Relaxed surfaces of Sr3Zn2 (Cmmm)

Miller indices refer to the conventional cell with roughly a = 4.5 Å, b = 17.6 Å, c = 4.5 Å. A slab's termination, or an adsorbate's site, needn't be the most stable one. Unless it was free, the lattice is the bulk crystal's, which may come from another functional.

A (010) slab (6 Sr and 4 Zn atoms), relaxed in r2SCAN with the first 3 atoms held:
10
Lattice="4.5636 0 0 0 4.69 0 0 0 29.8419" pbc="T T F"
Sr 0 0 13.635
Sr 2.282 2.345 16.207
Zn 0 0 17.225
Sr 0 2.345 7.666
Zn 2.282 0 8.763
Zn 0 0 9.969
Sr 2.282 2.345 11.026
Zn 2.282 0 18.545
Sr 0 2.345 19.515
Sr 2.282 0 22.07

A (010) slab (12 Sr and 8 Zn atoms), relaxed in r2SCAN:
20
Lattice="4.5636 0 0 0 9.3799 0 0 0 32.4139" pbc="T T F"
Sr 0 0 7.757
Sr 2.282 2.479 10.227
Sr 2.282 6.901 10.227
Zn 0 0 11.076
Zn 0 4.69 11.525
Zn 2.282 0 12.35
Zn 2.282 4.69 12.673
Sr 0 2.215 13.591
Sr 0 7.165 13.591
Sr 2.282 4.69 16.078
Sr 2.282 0 16.336
Sr 0 2.475 18.823
Sr 0 6.905 18.823
Zn 2.282 0 19.74
Zn 2.282 4.69 20.063
Zn 0 0 20.888
Zn 0 4.69 21.338
Sr 2.282 2.211 22.187
Sr 2.282 7.169 22.187
Sr 0 4.69 24.656

A (061) slab (36 Sr and 24 Zn atoms), relaxed in r2SCAN:
60
Lattice="4.5636 0 0 0 32.8834 0 0 0 29.9595" pbc="T T F"
Sr 0 0.368 7.863
Zn 0 27.25 8.54
Sr 2.282 29.706 8.55
Sr 0 24.124 8.711
Zn 2.282 10.875 8.802
Sr 2.282 7.733 8.927
Sr 0 13.298 8.925
Zn 2.282 26.468 9.338
Zn 0 10.056 9.593
Sr 0 4.135 10.124
Sr 2.282 20.657 10.211
Zn 0 31.183 10.645
Zn 2.282 14.577 11.08
Sr 0 17.11 11.094
Sr 2.282 0.788 11.18
Sr 0 27.984 11.502
Sr 2.282 11.44 11.814
Zn 2.282 30.466 11.759
Zn 0 13.97 12.127
Sr 2.282 24.56 12.148
Sr 0 8.021 12.405
Zn 2.282 18.696 13.073
Zn 0 2.214 13.2
Sr 2.282 4.718 13.558
Sr 0 21.245 13.596
Sr 0 31.841 13.984
Sr 2.282 15.514 14.201
Zn 0 18.032 14.187
Zn 2.282 1.499 14.349
Sr 2.282 28.418 14.837
Sr 0 12.104 15.122
Zn 0 6.14 15.611
Zn 2.282 22.49 15.773
Sr 0 25.008 15.758
Sr 2.282 8.681 15.976
Sr 0 2.92 16.401
Sr 2.282 19.277 16.364
Zn 2.282 5.425 16.76
Zn 0 21.826 16.886
Sr 2.282 32.501 17.555
Sr 0 15.962 17.811
Zn 2.282 26.552 17.832
Sr 0 29.082 18.145
Zn 0 10.056 18.201
Sr 2.282 12.539 18.457
Sr 0 6.851 18.78
Sr 2.282 23.412 18.865
Zn 0 25.945 18.88
Zn 2.282 9.339 19.315
Sr 0 19.865 19.749
Sr 2.282 3.504 19.836
Zn 2.282 30.466 20.366
Zn 0 14.054 20.622
Sr 2.282 27.224 21.035
Sr 0 32.789 21.032
Sr 2.282 16.398 21.248
Zn 0 29.647 21.158
Sr 0 10.816 21.409
Zn 2.282 13.273 21.419
Sr 2.282 7.271 22.097

A (041) slab (15 Sr and 10 Zn atoms), relaxed in r2SCAN:
25
Lattice="4.5636 0 0 -2.2818 12.663 0 0 0 28.9862" pbc="T T F"
Sr 0 5.992 7.723
Zn 0 9.078 8.077
Sr 2.282 2.368 8.342
Sr 2.282 11.452 8.494
Zn 2.282 8.154 8.751
Zn 0 12.565 10.788
Sr 0 9.266 11.134
Sr 2.282 5.778 11.215
Sr 0 2.306 11.716
Zn 2.282 11.69 11.768
Zn 2.282 3.306 14.008
Sr 0 12.653 14.166
Sr 2.282 9.189 14.493
Sr 0 5.725 14.82
Zn 0 2.409 14.978
Zn 2.282 6.687 17.218
Sr 2.282 3.409 17.27
Sr 2.282 12.6 17.771
Sr 0 9.112 17.852
Zn 0 5.813 18.198
Zn 2.282 10.224 20.235
Sr 2.282 6.926 20.492
Sr 0 3.347 20.644
Zn 0 9.3 20.909
Sr 0 12.386 21.263
